Relaxed surfaces of ZnV2O4 (Fd-3m)

Miller indices refer to the conventional cell with roughly a = 8.4 Å. A slab's termination, or an adsorbate's site, needn't be the most stable one. Unless it was free, the lattice is the bulk crystal's, which may come from another functional.

A (100) slab with N added as an adsorbate (1 N, 32 O, 16 V and 8 Zn atoms, net moment 1.5 μB), relaxed in r2SCAN with the first 29 atoms held:
57
Lattice="8.449 0 0 0 8.449 0 0 0 22.7299" pbc="T T F"
Zn 5.279 7.394 6.786
O 0.08 6.537 6.913
O 2.032 8.248 6.913
O 4.429 2.197 6.986
O 6.132 4.139 6.986
V 0.153 0.048 7.082
O 6.507 0.179 7.096
O 8.277 1.996 7.075
O 2.285 4.341 7.075
O 4.053 6.157 7.096
V 1.958 6.287 7.081
V 6.383 2.256 7.152
V 4.178 4.08 7.152
Zn 3.167 1.023 7.938
Zn 7.393 5.313 7.939
O 8.381 0.117 9.033
V 8.439 2.141 9.041
V 2.123 4.196 9.041
O 2.181 6.219 9.033
O 6.437 2.015 9.089
O 2.004 2.145 9.066
O 0.109 4.191 9.066
O 4.125 4.321 9.09
O 6.256 6.465 9.141
O 4.306 8.32 9.14
V 4.179 6.338 9.212
V 6.383 8.446 9.212
Zn 1.057 7.393 10.074
Zn 5.281 3.168 10.155
V 2.233 2.1 11.039
V 8.436 4.202 11.034
O 2.232 0.068 11.144
O 4.099 1.989 11.068
O 0.149 2.22 11.094
O 2.035 4.124 11.062
O 8.367 6.223 11.138
O 6.425 4.343 11.151
O 4.357 6.383 11.161
V 6.365 6.379 11.179
V 4.226 8.443 11.172
O 6.243 8.424 11.161
Zn 7.406 1.082 12.3
Zn 3.167 5.274 12.268
V 6.194 4.187 13.039
O 4.092 0.16 13.092
O 2.316 1.97 13.105
O 6.535 6.158 13.114
V 8.428 6.47 13.078
V 2.176 8.34 13.089
O 4.409 4.056 13.186
O 8.294 4.372 13.154
O 1.928 6.432 13.232
O 0.219 8.355 13.229
O 6.295 2.325 13.298
V 4.352 2.017 13.636
Zn 1.091 3.17 13.557
N 4.178 2.012 15.172

A (100) slab (32 O, 16 V and 8 Zn atoms), relaxed in r2SCAN with the first 29 atoms held:
56
Lattice="8.449 0 0 0 8.449 0 0 0 22.7299" pbc="T T F"
Zn 5.279 7.394 6.786
O 0.08 6.537 6.913
O 2.032 8.248 6.913
O 4.429 2.197 6.986
O 6.132 4.139 6.986
V 0.153 0.048 7.082
O 6.507 0.179 7.096
O 8.277 1.996 7.075
O 2.285 4.341 7.075
O 4.053 6.157 7.096
V 1.958 6.287 7.081
V 6.383 2.256 7.152
V 4.178 4.08 7.152
Zn 3.167 1.023 7.938
Zn 7.393 5.313 7.939
O 8.381 0.117 9.033
V 8.439 2.141 9.041
V 2.123 4.196 9.041
O 2.181 6.219 9.033
O 6.437 2.015 9.089
O 2.004 2.145 9.066
O 0.109 4.191 9.066
O 4.125 4.321 9.09
O 6.256 6.465 9.141
O 4.306 8.32 9.14
V 4.179 6.338 9.212
V 6.383 8.446 9.212
Zn 1.057 7.393 10.074
Zn 5.281 3.168 10.155
V 2.158 2.112 11.018
V 8.403 4.222 11.017
O 2.212 0.096 11.142
O 0.082 2.239 11.088
O 2.031 4.094 11.09
O 8.349 6.239 11.14
O 4.154 1.996 11.196
O 6.405 4.341 11.198
O 4.333 6.369 11.164
V 6.348 6.365 11.189
V 4.214 8.421 11.188
O 6.229 8.417 11.164
Zn 7.393 1.089 12.292
Zn 3.171 5.248 12.291
O 2.286 1.934 13.136
V 4.379 2.063 13.147
V 6.187 4.272 13.149
O 8.281 4.405 13.133
V 8.404 6.482 13.077
V 2.16 8.305 13.079
O 4.053 0.116 13.155
O 6.511 6.221 13.155
O 1.909 6.422 13.244
O 0.206 8.365 13.246
O 6.257 2.313 13.317
O 4.306 4.024 13.316
Zn 1.067 3.178 13.448

A (100) slab (32 O, 16 V and 8 Zn atoms), relaxed in HSE06+D4 with the first 29 atoms held:
56
Lattice="8.449 0 0 0 8.449 0 0 0 22.7299" pbc="T T F"
Zn 5.279 7.394 6.786
O 0.08 6.537 6.913
O 2.032 8.248 6.913
O 4.429 2.197 6.986
O 6.132 4.139 6.986
V 0.153 0.048 7.082
O 6.507 0.179 7.096
O 8.277 1.996 7.075
O 2.285 4.341 7.075
O 4.053 6.157 7.096
V 1.958 6.287 7.081
V 6.383 2.256 7.152
V 4.178 4.08 7.152
Zn 3.167 1.023 7.938
Zn 7.393 5.313 7.939
O 8.381 0.117 9.033
V 8.439 2.141 9.041
V 2.123 4.196 9.041
O 2.181 6.219 9.033
O 6.437 2.015 9.089
O 2.004 2.145 9.066
O 0.109 4.191 9.066
O 4.125 4.321 9.09
O 6.256 6.465 9.141
O 4.306 8.32 9.14
V 4.179 6.338 9.212
V 6.383 8.446 9.212
Zn 1.057 7.393 10.074
Zn 5.281 3.168 10.155
V 2.156 2.083 11.03
V 8.406 4.254 11.03
O 0.1 2.266 11.086
O 2.013 4.072 11.086
O 4.337 6.389 11.135
O 6.225 8.398 11.135
V 4.232 0.002 11.187
O 2.231 0.1 11.157
O 4.134 2.007 11.189
O 6.428 4.33 11.189
O 8.331 6.237 11.156
V 6.33 6.335 11.187
Zn 7.393 1.075 12.273
Zn 3.168 5.262 12.272
O 4.059 0.139 13.125
O 2.282 1.936 13.146
V 4.372 2.072 13.137
V 6.188 4.266 13.138
O 8.279 4.401 13.146
O 6.502 6.198 13.125
V 8.416 6.478 13.124
V 2.145 8.309 13.124
O 6.248 2.307 13.286
O 4.313 4.031 13.286
O 1.925 6.429 13.254
O 0.187 8.358 13.254
Zn 1.055 3.168 13.457

A (100) slab with N added as an adsorbate (1 N, 32 O, 16 V and 8 Zn atoms, net moment 1 μB), relaxed in HSE06+D4 with the first 29 atoms held:
57
Lattice="8.449 0 0 0 8.449 0 0 0 22.7299" pbc="T T F"
Zn 5.279 7.394 6.786
O 0.08 6.537 6.913
O 2.032 8.248 6.913
O 4.429 2.197 6.986
O 6.132 4.139 6.986
V 0.153 0.048 7.082
O 6.507 0.179 7.096
O 8.277 1.996 7.075
O 2.285 4.341 7.075
O 4.053 6.157 7.096
V 1.958 6.287 7.081
V 6.383 2.256 7.152
V 4.178 4.08 7.152
Zn 3.167 1.023 7.938
Zn 7.393 5.313 7.939
O 8.381 0.117 9.033
V 8.439 2.141 9.041
V 2.123 4.196 9.041
O 2.181 6.219 9.033
O 6.437 2.015 9.089
O 2.004 2.145 9.066
O 0.109 4.191 9.066
O 4.125 4.321 9.09
O 6.256 6.465 9.141
O 4.306 8.32 9.14
V 4.179 6.338 9.212
V 6.383 8.446 9.212
Zn 1.057 7.393 10.074
Zn 5.281 3.168 10.155
O 4.102 1.957 11.042
O 2.043 4.109 11.047
V 0.019 4.234 11.016
V 2.207 2.079 11.058
O 0.152 2.255 11.105
O 4.358 6.444 11.128
O 2.211 0.072 11.192
V 4.262 0.062 11.19
O 6.439 4.318 11.192
O 8.332 6.23 11.174
V 6.361 6.35 11.174
O 6.304 8.373 11.158
Zn 3.171 5.277 12.22
Zn 7.439 1.069 12.299
V 6.164 4.217 13.027
O 4.097 0.199 13.12
O 2.327 1.979 13.133
O 8.325 4.377 13.116
V 0.058 6.43 13.145
V 2.155 8.348 13.094
O 4.368 4.036 13.153
O 6.493 6.011 13.153
O 1.943 6.394 13.229
O 6.301 2.419 13.258
O 0.198 8.323 13.287
V 4.322 2.048 13.634
Zn 1.119 3.197 13.562
N 4.213 2.058 15.154
